Relaxed structures from a DFT study of H2S adsorbed on bare cubic TaN(100), distorted

They can include metastable forms and reference structures, such as a clean host or a free molecule. Learned potentials proposed many of the starting structures, and made any amorphous part.

A slab (H2N48STa48), relaxed in r2SCAN+rVV10 with the first 32 atoms held:
99
Lattice="12.4087 0 0 0 12.4087 0 0 0 22" pbc="T T F"
N 0 0 5
N 3.102 0 5
N 6.204 0 5
N 9.306 0 5
Ta 1.551 1.551 5
Ta 4.653 1.551 5
Ta 7.755 1.551 5
Ta 10.858 1.551 5
N 0 3.102 5
N 3.102 3.102 5
N 6.204 3.102 5
N 9.306 3.102 5
Ta 1.551 4.653 5
Ta 4.653 4.653 5
Ta 7.755 4.653 5
Ta 10.858 4.653 5
N 0 6.204 5
N 3.102 6.204 5
N 6.204 6.204 5
N 9.306 6.204 5
Ta 1.551 7.755 5
Ta 4.653 7.755 5
Ta 7.755 7.755 5
Ta 10.858 7.755 5
N 0 9.306 5
N 3.102 9.306 5
N 6.204 9.306 5
N 9.306 9.306 5
Ta 1.551 10.858 5
Ta 4.653 10.858 5
Ta 7.755 10.858 5
Ta 10.858 10.858 5
Ta 9.155 -0.001 7.116
N 4.592 1.377 7.111
N 10.835 1.375 7.13
N 7.767 1.725 7.143
N 1.571 1.753 7.104
Ta 9.447 3.112 7.12
N 1.54 4.448 7.057
N 7.756 4.48 7.142
N 4.617 4.836 7.096
N 10.862 4.828 7.138
Ta 9.166 6.196 7.114
N 4.603 7.562 7.106
N 1.618 7.931 7.104
N 7.774 7.926 7.14
Ta 9.457 9.317 7.111
N 1.607 10.673 7.103
N 7.761 10.687 7.144
N 10.85 11.034 7.144
N 4.601 11.05 7.103
Ta 0.141 0.003 7.203
Ta 2.884 0.015 7.153
Ta 6.283 0.004 7.225
Ta 3.293 3.117 7.17
Ta 6.049 3.098 7.189
Ta 0.154 6.206 7.222
Ta 2.889 6.17 7.18
Ta 6.293 6.205 7.229
N 10.844 7.59 7.15
Ta 3.328 9.304 7.158
Ta 6.059 9.307 7.187
Ta 12.33 9.309 7.223
Ta 12.294 3.103 7.265
Ta 7.622 1.435 9.242
Ta 4.775 1.469 9.227
Ta 1.444 1.564 9.215
Ta 10.951 1.648 9.229
Ta 10.956 4.547 9.234
Ta 4.791 4.728 9.22
Ta 7.636 4.766 9.239
Ta 7.633 7.643 9.238
Ta 4.774 7.674 9.223
Ta 1.424 7.864 9.225
Ta 10.987 7.883 9.248
Ta 10.98 10.749 9.243
Ta 1.427 10.792 9.223
Ta 4.767 10.945 9.222
Ta 7.622 10.975 9.243
Ta 1.491 4.663 9.262
N 9.313 9.309 9.344
N 3.145 3.09 9.354
N 9.301 3.105 9.358
N 3.094 6.24 9.386
N 9.296 6.209 9.351
N 3.135 9.314 9.353
N 3.063 12.399 9.381
N 9.291 12.404 9.354
N 6.233 3.1 9.542
N 12.35 6.23 9.54
N 6.235 9.308 9.539
N 12.364 -0.001 9.573
N 0.036 3.085 9.743
N 6.187 6.204 9.916
N 0.019 9.32 9.941
N 6.182 12.407 9.937
S 1.687 4.882 11.877
H 2.888 4.278 12.041
H 1.013 3.769 12.244

A slab (H2N48STa48), relaxed in r2SCAN+rVV10 with the first 32 atoms held:
99
Lattice="12.4087 0 0 0 12.4087 0 0 0 22" pbc="T T F"
N 0 0 5
N 3.102 0 5
N 6.204 0 5
N 9.306 0 5
Ta 1.551 1.551 5
Ta 4.653 1.551 5
Ta 7.755 1.551 5
Ta 10.858 1.551 5
N 0 3.102 5
N 3.102 3.102 5
N 6.204 3.102 5
N 9.306 3.102 5
Ta 1.551 4.653 5
Ta 4.653 4.653 5
Ta 7.755 4.653 5
Ta 10.858 4.653 5
N 0 6.204 5
N 3.102 6.204 5
N 6.204 6.204 5
N 9.306 6.204 5
Ta 1.551 7.755 5
Ta 4.653 7.755 5
Ta 7.755 7.755 5
Ta 10.858 7.755 5
N 0 9.306 5
N 3.102 9.306 5
N 6.204 9.306 5
N 9.306 9.306 5
Ta 1.551 10.858 5
Ta 4.653 10.858 5
Ta 7.755 10.858 5
Ta 10.858 10.858 5
N 4.588 1.377 7.104
N 10.839 1.38 7.141
N 1.602 1.743 7.106
Ta 9.447 3.11 7.114
N 1.585 4.468 7.099
N 7.752 4.48 7.137
N 10.857 4.825 7.143
N 4.662 4.857 7.056
Ta 9.167 6.197 7.119
N 4.626 7.556 7.106
N 10.846 7.583 7.144
N 1.613 7.93 7.109
N 7.776 7.931 7.131
Ta 9.455 9.308 7.114
N 1.603 10.665 7.103
N 7.761 10.682 7.144
N 4.601 11.044 7.101
N 10.851 11.028 7.145
Ta 9.158 12.4 7.112
Ta 0.145 -0.001 7.188
Ta 2.879 0.001 7.159
Ta 6.284 -0.001 7.227
N 7.77 1.719 7.152
Ta 3.316 3.135 7.181
Ta 6.05 3.102 7.218
Ta 12.32 3.1 7.229
Ta 0.156 6.206 7.19
Ta 2.908 6.188 7.169
Ta 3.323 9.296 7.154
Ta 6.06 9.303 7.201
Ta 12.329 9.303 7.226
Ta 6.314 6.202 7.262
Ta 4.78 1.438 9.228
Ta 7.627 1.426 9.248
Ta 1.431 1.629 9.224
Ta 10.981 1.664 9.239
Ta 10.98 4.538 9.24
Ta 1.417 4.575 9.222
Ta 7.654 4.76 9.239
Ta 4.769 7.721 9.219
Ta 7.659 7.654 9.23
Ta 1.43 7.838 9.225
Ta 10.991 7.873 9.241
Ta 10.992 10.741 9.244
Ta 1.439 10.773 9.222
Ta 4.776 10.919 9.221
Ta 7.635 10.966 9.242
Ta 4.71 4.663 9.262
N 9.3 12.406 9.346
N 3.115 3.067 9.383
N 9.317 3.097 9.351
N 3.058 6.219 9.35
N 9.311 6.199 9.357
N 3.142 9.312 9.375
N 9.323 9.311 9.352
N 3.069 12.4 9.357
N 6.255 3.08 9.538
N 12.38 6.206 9.539
N 12.378 12.407 9.542
N 6.25 9.306 9.566
N 6.185 6.215 9.781
N 0.019 3.101 9.919
N 0.025 9.309 9.933
N 6.184 12.394 9.934
S 4.435 4.546 11.877
H 4.614 3.217 12.064
H 5.702 4.834 12.25

A slab (H2N48STa48), relaxed in r2SCAN+rVV10 with the first 32 atoms held:
99
Lattice="12.4087 0 0 0 12.4087 0 0 0 22" pbc="T T F"
N 0 0 5
N 3.102 0 5
N 6.204 0 5
N 9.306 0 5
Ta 1.551 1.551 5
Ta 4.653 1.551 5
Ta 7.755 1.551 5
Ta 10.858 1.551 5
N 0 3.102 5
N 3.102 3.102 5
N 6.204 3.102 5
N 9.306 3.102 5
Ta 1.551 4.653 5
Ta 4.653 4.653 5
Ta 7.755 4.653 5
Ta 10.858 4.653 5
N 0 6.204 5
N 3.102 6.204 5
N 6.204 6.204 5
N 9.306 6.204 5
Ta 1.551 7.755 5
Ta 4.653 7.755 5
Ta 7.755 7.755 5
Ta 10.858 7.755 5
N 0 9.306 5
N 3.102 9.306 5
N 6.204 9.306 5
N 9.306 9.306 5
Ta 1.551 10.858 5
Ta 4.653 10.858 5
Ta 7.755 10.858 5
Ta 10.858 10.858 5
N 4.591 1.376 7.109
N 10.836 1.375 7.131
N 7.767 1.723 7.144
N 1.578 1.75 7.106
Ta 9.446 3.11 7.119
N 1.543 4.45 7.056
N 7.755 4.481 7.143
N 4.619 4.838 7.099
N 10.861 4.827 7.137
Ta 9.166 6.196 7.114
N 4.602 7.563 7.106
N 1.616 7.929 7.104
N 7.773 7.926 7.141
Ta 9.455 9.314 7.112
N 1.603 10.671 7.101
N 7.761 10.687 7.145
N 4.6 11.05 7.103
N 10.851 11.032 7.144
Ta 9.158 12.407 7.115
Ta 0.143 0.004 7.201
Ta 2.881 0.01 7.154
Ta 6.283 0.003 7.226
Ta 3.296 3.118 7.169
Ta 6.048 3.1 7.19
Ta 0.154 6.204 7.218
Ta 2.888 6.171 7.181
Ta 6.292 6.206 7.229
N 10.843 7.587 7.151
Ta 3.325 9.305 7.159
Ta 6.059 9.307 7.188
Ta 12.328 9.307 7.227
Ta 12.299 3.104 7.261
Ta 7.621 1.433 9.241
Ta 4.774 1.468 9.225
Ta 1.434 1.587 9.219
Ta 10.954 1.653 9.231
Ta 10.959 4.546 9.239
Ta 4.786 4.731 9.222
Ta 7.633 4.768 9.241
Ta 7.632 7.642 9.239
Ta 4.774 7.677 9.224
Ta 1.424 7.868 9.228
Ta 10.986 7.88 9.248
Ta 10.978 10.748 9.242
Ta 1.428 10.796 9.221
Ta 4.765 10.942 9.222
Ta 7.62 10.974 9.244
Ta 1.493 4.641 9.263
N 9.312 9.308 9.346
N 3.146 3.087 9.351
N 9.303 3.107 9.357
N 3.089 6.239 9.382
N 9.296 6.209 9.351
N 3.135 9.314 9.357
N 3.062 12.403 9.375
N 9.289 12.404 9.352
N 6.233 3.1 9.539
N 12.358 6.226 9.538
N 6.234 9.308 9.541
N 12.363 0.001 9.566
N 0.018 3.091 9.786
N 6.184 6.205 9.919
N 0.02 9.321 9.934
N 6.179 12.406 9.933
S 1.767 4.76 11.877
H 1.618 6.093 12.062
H 0.493 4.502 12.249

A slab (H2N48STa48), relaxed in r2SCAN+rVV10 with the first 32 atoms held:
99
Lattice="12.4087 0 0 0 12.4087 0 0 0 22" pbc="T T F"
N 0 0 5
N 3.102 0 5
N 6.204 0 5
N 9.306 0 5
Ta 1.551 1.551 5
Ta 4.653 1.551 5
Ta 7.755 1.551 5
Ta 10.858 1.551 5
N 0 3.102 5
N 3.102 3.102 5
N 6.204 3.102 5
N 9.306 3.102 5
Ta 1.551 4.653 5
Ta 4.653 4.653 5
Ta 7.755 4.653 5
Ta 10.858 4.653 5
N 0 6.204 5
N 3.102 6.204 5
N 6.204 6.204 5
N 9.306 6.204 5
Ta 1.551 7.755 5
Ta 4.653 7.755 5
Ta 7.755 7.755 5
Ta 10.858 7.755 5
N 0 9.306 5
N 3.102 9.306 5
N 6.204 9.306 5
N 9.306 9.306 5
Ta 1.551 10.858 5
Ta 4.653 10.858 5
Ta 7.755 10.858 5
Ta 10.858 10.858 5
N 4.646 1.344 7.11
N 10.845 1.38 7.141
N 1.606 1.728 7.107
N 7.788 1.72 7.136
Ta 3.315 3.084 7.146
Ta 9.466 3.112 7.114
N 1.6 4.464 7.106
N 7.764 4.473 7.15
N 4.603 4.832 7.106
N 10.857 4.833 7.143
Ta 9.155 6.192 7.116
N 4.593 7.568 7.103
N 10.835 7.59 7.146
N 1.607 7.948 7.106
N 7.775 7.922 7.137
Ta 9.454 9.327 7.119
N 1.594 10.679 7.109
N 7.741 10.679 7.091
N 10.869 11.031 7.14
N 4.66 11.058 7.104
Ta 9.168 12.382 7.137
Ta 0.153 0.003 7.192
Ta 6.071 3.095 7.211
Ta 12.328 3.103 7.226
Ta 0.142 6.211 7.193
Ta 2.882 6.206 7.155
Ta 6.287 6.199 7.228
Ta 3.313 9.326 7.155
Ta 6.064 9.3 7.218
Ta 12.327 9.306 7.231
Ta 2.909 12.405 7.154
Ta 6.348 12.402 7.273
Ta 7.658 1.471 9.223
Ta 1.432 1.628 9.221
Ta 4.735 1.579 9.207
Ta 10.989 1.665 9.243
Ta 10.989 4.541 9.241
Ta 1.442 4.57 9.224
Ta 4.775 4.716 9.225
Ta 7.636 4.755 9.246
Ta 7.629 7.622 9.245
Ta 4.769 7.676 9.223
Ta 1.443 7.836 9.223
Ta 10.991 7.871 9.246
Ta 11.009 10.742 9.249
Ta 1.447 10.779 9.222
Ta 4.728 10.829 9.205
N 3.071 -0.001 9.343
N 9.344 0.024 9.342
N 9.303 6.199 9.346
N 9.327 9.303 9.339
Ta 7.685 10.958 9.274
N 3.138 3.116 9.398
N 9.322 3.107 9.355
N 3.072 6.198 9.355
N 3.143 9.287 9.41
N 12.395 0 9.542
N 12.384 6.205 9.543
N 6.246 3.107 9.598
N 6.242 9.28 9.552
N 6.103 0.017 9.657
N 0.026 3.105 9.922
N 6.178 6.198 9.913
N 0.03 9.305 9.926
S 7.899 10.972 11.896
H 9.258 10.974 11.938
H 7.854 9.63 12.081

A slab (H2N48STa48), relaxed in r2SCAN+rVV10 with the first 32 atoms held:
99
Lattice="12.4087 0 0 0 12.4087 0 0 0 22" pbc="T T F"
N 0 0 5
N 3.102 0 5
N 6.204 0 5
N 9.306 0 5
Ta 1.551 1.551 5
Ta 4.653 1.551 5
Ta 7.755 1.551 5
Ta 10.858 1.551 5
N 0 3.102 5
N 3.102 3.102 5
N 6.204 3.102 5
N 9.306 3.102 5
Ta 1.551 4.653 5
Ta 4.653 4.653 5
Ta 7.755 4.653 5
Ta 10.858 4.653 5
N 0 6.204 5
N 3.102 6.204 5
N 6.204 6.204 5
N 9.306 6.204 5
Ta 1.551 7.755 5
Ta 4.653 7.755 5
Ta 7.755 7.755 5
Ta 10.858 7.755 5
N 0 9.306 5
N 3.102 9.306 5
N 6.204 9.306 5
N 9.306 9.306 5
Ta 1.551 10.858 5
Ta 4.653 10.858 5
Ta 7.755 10.858 5
Ta 10.858 10.858 5
N 4.614 1.353 7.104
N 10.844 1.381 7.142
N 1.597 1.732 7.1
N 7.782 1.704 7.143
Ta 3.328 3.091 7.149
Ta 9.451 3.107 7.11
N 1.596 4.458 7.093
N 4.606 4.82 7.095
N 10.861 4.825 7.146
Ta 9.17 6.184 7.115
N 4.586 7.585 7.122
N 10.842 7.582 7.145
N 1.602 7.949 7.112
N 7.77 7.91 7.142
Ta 9.454 9.322 7.108
N 1.575 10.671 7.095
N 7.758 10.675 7.146
N 10.873 11.027 7.139
N 4.623 11.052 7.106
Ta 9.173 12.382 7.115
Ta 0.157 0.004 7.205
Ta 6.05 3.099 7.209
Ta 12.321 3.101 7.232
N 7.748 4.482 7.167
Ta 0.153 6.208 7.199
Ta 2.892 6.199 7.17
Ta 6.249 6.176 7.246
Ta 3.309 9.336 7.153
Ta 6.052 9.303 7.19
Ta 12.319 9.3 7.24
Ta 2.893 12.4 7.16
Ta 6.298 12.401 7.242
Ta 7.639 1.428 9.24
Ta 4.772 1.484 9.226
Ta 1.427 1.615 9.218
Ta 10.982 1.662 9.235
Ta 10.982 4.542 9.243
Ta 1.435 4.587 9.215
Ta 4.792 7.638 9.235
Ta 7.66 7.67 9.22
Ta 1.442 7.821 9.225
Ta 10.982 7.857 9.24
Ta 10.975 10.743 9.234
Ta 1.441 10.801 9.213
Ta 4.769 10.915 9.224
Ta 7.633 10.96 9.242
N 3.108 3.084 9.279
N 9.317 3.109 9.339
Ta 7.631 4.766 9.252
N 3.143 9.283 9.345
N 9.308 9.296 9.349
N 3.07 0.001 9.371
Ta 4.762 4.72 9.414
N 3.058 6.207 9.366
N 9.313 6.202 9.354
N 9.305 12.401 9.355
N 6.276 3.079 9.525
N 12.374 6.207 9.557
N 6.237 9.303 9.553
N 12.369 12.403 9.557
N 0.033 3.102 9.89
N 0.035 9.31 9.873
N 6.179 12.402 9.89
N 6.297 6.277 10.211
H 6.283 6.246 11.241
S 4.571 4.343 11.879
H 3.43 5.029 12.088

A slab (H2N48STa48), relaxed in r2SCAN+rVV10 with the first 32 atoms held:
99
Lattice="12.4087 0 0 0 12.4087 0 0 0 22" pbc="T T F"
N 0 0 5
N 3.102 0 5
N 6.204 0 5
N 9.306 0 5
Ta 1.551 1.551 5
Ta 4.653 1.551 5
Ta 7.755 1.551 5
Ta 10.858 1.551 5
N 0 3.102 5
N 3.102 3.102 5
N 6.204 3.102 5
N 9.306 3.102 5
Ta 1.551 4.653 5
Ta 4.653 4.653 5
Ta 7.755 4.653 5
Ta 10.858 4.653 5
N 0 6.204 5
N 3.102 6.204 5
N 6.204 6.204 5
N 9.306 6.204 5
Ta 1.551 7.755 5
Ta 4.653 7.755 5
Ta 7.755 7.755 5
Ta 10.858 7.755 5
N 0 9.306 5
N 3.102 9.306 5
N 6.204 9.306 5
N 9.306 9.306 5
Ta 1.551 10.858 5
Ta 4.653 10.858 5
Ta 7.755 10.858 5
Ta 10.858 10.858 5
N 4.688 7.56 7.033
Ta 9.142 0.012 7.116
N 4.578 1.364 7.108
N 10.832 1.39 7.148
N 1.59 1.746 7.107
Ta 9.434 3.123 7.129
N 1.597 4.488 7.112
N 7.742 4.488 7.111
N 10.863 4.825 7.121
N 4.673 4.859 7.085
Ta 9.156 6.202 7.108
N 10.862 7.586 7.116
N 1.586 7.937 7.099
N 7.757 7.933 7.102
Ta 9.446 9.295 7.125
N 1.592 10.669 7.102
N 7.767 10.693 7.144
N 4.58 11.042 7.103
N 10.829 11.034 7.146
Ta 0.128 0.004 7.181
Ta 2.864 0.004 7.158
Ta 6.279 0.005 7.214
N 7.757 1.731 7.153
Ta 3.296 3.125 7.155
Ta 6.061 3.105 7.229
Ta 12.32 3.105 7.23
Ta 0.161 6.205 7.186
Ta 2.941 6.225 7.166
Ta 3.317 9.273 7.173
Ta 6.053 9.294 7.236
Ta 12.315 9.315 7.219
Ta 6.379 6.231 7.309
Ta 4.76 1.466 9.226
Ta 1.438 1.639 9.226
Ta 10.981 1.665 9.242
Ta 4.659 4.539 9.188
Ta 10.979 4.545 9.224
Ta 1.429 4.576 9.223
Ta 1.417 7.839 9.216
Ta 10.976 7.875 9.219
Ta 1.433 10.77 9.219
Ta 10.981 10.757 9.241
Ta 4.765 10.934 9.221
Ta 7.621 10.964 9.242
N 9.29 0.003 9.346
Ta 7.621 1.438 9.252
N 3.035 6.195 9.34
N 9.417 6.208 9.257
N 3.065 12.407 9.349
N 3.116 3.056 9.449
N 9.326 3.102 9.366
Ta 7.678 4.839 9.362
Ta 7.677 7.573 9.367
Ta 4.654 7.805 9.375
N 9.329 9.313 9.355
N 3.084 9.361 9.393
N 12.376 0.008 9.541
N 5.978 6.177 9.492
N 12.396 6.203 9.523
N 6.263 9.298 9.524
N 6.244 3.113 9.565
N 0.011 3.102 9.914
N 0.007 9.316 9.918
N 6.17 12.407 9.92
H 4.576 7.908 11.155
S 7.94 6.217 11.591
H 6.673 6.263 12.054

A slab (H2N48STa48), relaxed in r2SCAN+rVV10 with the first 32 atoms held:
99
Lattice="12.4087 0 0 0 12.4087 0 0 0 22" pbc="T T F"
N 0 0 5
N 3.102 0 5
N 6.204 0 5
N 9.306 0 5
Ta 1.551 1.551 5
Ta 4.653 1.551 5
Ta 7.755 1.551 5
Ta 10.858 1.551 5
N 0 3.102 5
N 3.102 3.102 5
N 6.204 3.102 5
N 9.306 3.102 5
Ta 1.551 4.653 5
Ta 4.653 4.653 5
Ta 7.755 4.653 5
Ta 10.858 4.653 5
N 0 6.204 5
N 3.102 6.204 5
N 6.204 6.204 5
N 9.306 6.204 5
Ta 1.551 7.755 5
Ta 4.653 7.755 5
Ta 7.755 7.755 5
Ta 10.858 7.755 5
N 0 9.306 5
N 3.102 9.306 5
N 6.204 9.306 5
N 9.306 9.306 5
Ta 1.551 10.858 5
Ta 4.653 10.858 5
Ta 7.755 10.858 5
Ta 10.858 10.858 5
N 4.694 4.85 7.031
N 4.579 1.367 7.103
N 10.828 1.372 7.145
N 1.592 1.739 7.102
N 7.767 1.715 7.144
Ta 9.446 3.113 7.125
N 1.585 4.47 7.098
N 7.759 4.479 7.104
N 10.863 4.822 7.114
Ta 9.159 6.207 7.106
N 4.675 7.547 7.085
N 10.865 7.584 7.119
N 1.598 7.918 7.111
N 7.742 7.917 7.11
Ta 9.432 9.283 7.13
N 1.591 10.66 7.108
N 4.578 11.043 7.108
N 10.831 11.016 7.147
Ta 9.141 12.396 7.116
Ta 3.317 3.139 7.174
Ta 6.054 3.115 7.234
Ta 12.315 3.093 7.22
Ta 0.162 6.203 7.188
Ta 2.945 6.181 7.166
Ta 3.297 9.281 7.155
Ta 6.06 9.302 7.229
Ta 12.32 9.303 7.231
N 7.757 10.677 7.153
Ta 0.128 12.402 7.179
Ta 2.863 12.404 7.157
Ta 6.278 12.403 7.214
Ta 6.383 6.177 7.327
Ta 7.619 1.447 9.242
Ta 4.764 1.473 9.22
Ta 1.431 1.638 9.219
Ta 10.979 1.649 9.239
Ta 10.973 4.534 9.219
Ta 1.415 4.57 9.216
Ta 1.43 7.829 9.222
Ta 4.66 7.87 9.19
Ta 10.977 7.86 9.222
Ta 10.98 10.742 9.241
Ta 1.437 10.767 9.226
Ta 4.759 10.944 9.225
N 3.064 0.001 9.349
N 3.033 6.212 9.342
N 9.416 6.198 9.253
Ta 7.619 10.973 9.252
N 9.289 12.405 9.346
N 3.08 3.043 9.392
N 9.328 3.095 9.357
Ta 4.642 4.596 9.377
Ta 7.675 4.844 9.38
Ta 7.68 7.572 9.371
N 9.326 9.305 9.367
N 3.115 9.352 9.447
N 6.26 3.113 9.522
N 5.969 6.229 9.503
N 12.395 6.204 9.527
N 12.375 12.399 9.54
N 6.243 9.298 9.562
N 6.17 0.003 9.922
N 0.003 3.092 9.917
N 0.009 9.303 9.91
H 4.553 4.478 11.15
S 7.681 6.217 11.608
H 8.983 6.232 11.962

A slab (H2N48STa48), relaxed in rev-vdW-DF2 with the first 32 atoms held:
99
Lattice="12.4534 0 0 0 12.4534 0 0 0 22.0792" pbc="T T F"
N 0 0 5.018
N 3.113 0 5.018
N 6.226 0 5.018
N 9.339 0 5.018
Ta 1.557 1.557 5.018
Ta 4.67 1.557 5.018
Ta 7.783 1.557 5.018
Ta 10.897 1.557 5.018
N 0 3.113 5.018
N 3.113 3.113 5.018
N 6.226 3.113 5.018
N 9.339 3.113 5.018
Ta 1.557 4.67 5.018
Ta 4.67 4.67 5.018
Ta 7.783 4.67 5.018
Ta 10.897 4.67 5.018
N 0 6.226 5.018
N 3.113 6.226 5.018
N 6.226 6.226 5.018
N 9.339 6.226 5.018
Ta 1.557 7.783 5.018
Ta 4.67 7.783 5.018
Ta 7.783 7.783 5.018
Ta 10.897 7.783 5.018
N 0 9.339 5.018
N 3.113 9.339 5.018
N 6.226 9.339 5.018
N 9.339 9.339 5.018
Ta 1.557 10.897 5.018
Ta 4.67 10.897 5.018
Ta 7.783 10.897 5.018
Ta 10.897 10.897 5.018
N 1.57 4.488 7.148
N 4.68 4.856 7.092
N 1.579 10.713 7.148
Ta 0.126 0 7.237
Ta 2.928 0.001 7.177
N 4.633 1.386 7.154
N 10.88 1.387 7.163
N 1.582 1.739 7.153
N 7.793 1.725 7.17
Ta 3.295 3.133 7.198
Ta 9.482 3.117 7.162
N 7.78 4.499 7.156
N 10.89 4.84 7.164
Ta 0.132 6.226 7.238
Ta 2.945 6.212 7.184
Ta 9.194 6.223 7.166
N 4.649 7.599 7.152
N 10.883 7.611 7.161
N 1.591 7.954 7.155
N 7.798 7.957 7.157
Ta 3.297 9.339 7.173
Ta 6.097 9.338 7.243
Ta 9.485 9.339 7.165
N 7.788 10.727 7.166
N 4.642 11.078 7.15
N 10.89 11.063 7.164
Ta 9.191 12.448 7.158
Ta 6.323 0.002 7.259
Ta 6.084 3.116 7.256
Ta 12.348 3.112 7.259
Ta 6.34 6.225 7.274
Ta 12.353 9.334 7.257
Ta 4.764 1.494 9.275
Ta 7.687 1.467 9.277
Ta 1.471 1.567 9.268
Ta 10.989 1.63 9.271
Ta 10.983 4.596 9.272
Ta 1.45 4.659 9.266
Ta 4.706 4.66 9.304
Ta 7.712 4.749 9.271
Ta 7.709 7.715 9.271
Ta 1.468 7.792 9.268
Ta 4.761 7.796 9.268
Ta 10.988 7.86 9.269
Ta 10.994 10.824 9.274
Ta 1.478 10.886 9.262
Ta 4.757 10.899 9.267
Ta 7.696 10.966 9.275
N 3.119 3.082 9.427
N 9.339 3.107 9.415
N 3.075 6.238 9.416
N 9.349 6.226 9.425
N 3.142 9.342 9.432
N 9.343 9.346 9.424
N 3.084 12.446 9.434
N 9.343 12.45 9.415
N 6.27 3.096 9.582
N 12.418 6.229 9.628
N 6.266 9.34 9.637
N 12.423 12.451 9.628
N 6.201 6.234 9.696
N 0.032 3.111 9.77
N 0.039 9.342 9.763
N 6.198 12.434 9.794
S 4.488 4.608 11.914
H 4.501 3.25 12.096
H 5.808 4.714 12.25

A slab (H2N48STa48), relaxed in vdW-DF2 with the first 32 atoms held:
99
Lattice="12.7711 0 0 0 12.7711 0 0 0 22.6424" pbc="T T F"
N 0 0 5.146
N 3.193 0 5.146
N 6.385 0 5.146
N 9.578 0 5.146
Ta 1.596 1.596 5.146
Ta 4.789 1.596 5.146
Ta 7.981 1.596 5.146
Ta 11.175 1.596 5.146
N 0 3.193 5.146
N 3.193 3.193 5.146
N 6.385 3.193 5.146
N 9.578 3.193 5.146
Ta 1.596 4.789 5.146
Ta 4.789 4.789 5.146
Ta 7.981 4.789 5.146
Ta 11.175 4.789 5.146
N 0 6.385 5.146
N 3.193 6.385 5.146
N 6.385 6.385 5.146
N 9.578 6.385 5.146
Ta 1.596 7.981 5.146
Ta 4.789 7.981 5.146
Ta 7.981 7.981 5.146
Ta 11.175 7.981 5.146
N 0 9.578 5.146
N 3.193 9.578 5.146
N 6.385 9.578 5.146
N 9.578 9.578 5.146
Ta 1.596 11.175 5.146
Ta 4.789 11.175 5.146
Ta 7.981 11.175 5.146
Ta 11.175 11.175 5.146
N 4.725 1.403 7.326
N 1.663 1.805 7.326
Ta 9.645 3.322 7.333
N 1.644 4.623 7.323
N 4.76 4.978 7.287
Ta 9.502 6.253 7.333
N 4.724 7.779 7.331
N 8.049 8.091 7.342
N 1.662 8.187 7.328
Ta 9.656 9.711 7.33
N 1.65 11.008 7.33
N 4.741 11.345 7.325
Ta 9.508 12.643 7.333
Ta 0.186 0.032 7.404
Ta 2.953 0.017 7.377
N 11.122 1.499 7.354
N 8.032 1.693 7.361
Ta 3.435 3.198 7.394
Ta 6.197 3.17 7.431
N 7.884 4.63 7.38
N 11.264 4.948 7.378
Ta 0.183 6.418 7.404
Ta 2.956 6.397 7.385
N 11.118 7.884 7.353
Ta 6.204 9.543 7.405
Ta 3.437 9.567 7.377
N 7.891 11.014 7.377
N 11.272 11.339 7.387
Ta 12.723 3.207 7.509
Ta 6.433 6.369 7.511
Ta 12.726 9.595 7.509
Ta 6.437 12.754 7.512
Ta 7.845 1.429 9.549
Ta 11.315 1.754 9.541
Ta 1.424 4.699 9.549
Ta 7.849 7.821 9.532
Ta 1.449 8.114 9.548
Ta 11.323 8.149 9.542
Ta 1.457 11.078 9.55
Ta 4.936 11.248 9.545
Ta 4.947 1.425 9.554
Ta 1.443 1.732 9.55
N 3.187 3.193 9.6
N 9.604 3.185 9.6
Ta 11.301 4.655 9.566
Ta 4.888 4.835 9.584
Ta 7.83 4.923 9.578
N 3.17 6.396 9.588
N 9.543 6.372 9.603
Ta 4.955 7.829 9.556
N 3.203 9.588 9.587
N 9.615 9.588 9.602
Ta 11.323 11.048 9.574
Ta 7.85 11.298 9.567
N 3.186 12.763 9.59
N 9.558 12.763 9.604
N 12.74 0.024 9.791
N 6.44 3.146 9.792
N 12.727 6.41 9.786
N 6.426 9.548 9.788
N 0.009 3.208 10.293
N 6.41 6.396 10.299
N 0.021 9.594 10.296
N 6.375 12.739 10.294
S 4.503 4.647 12.298
H 4.66 3.31 12.491
H 5.752 4.934 12.739
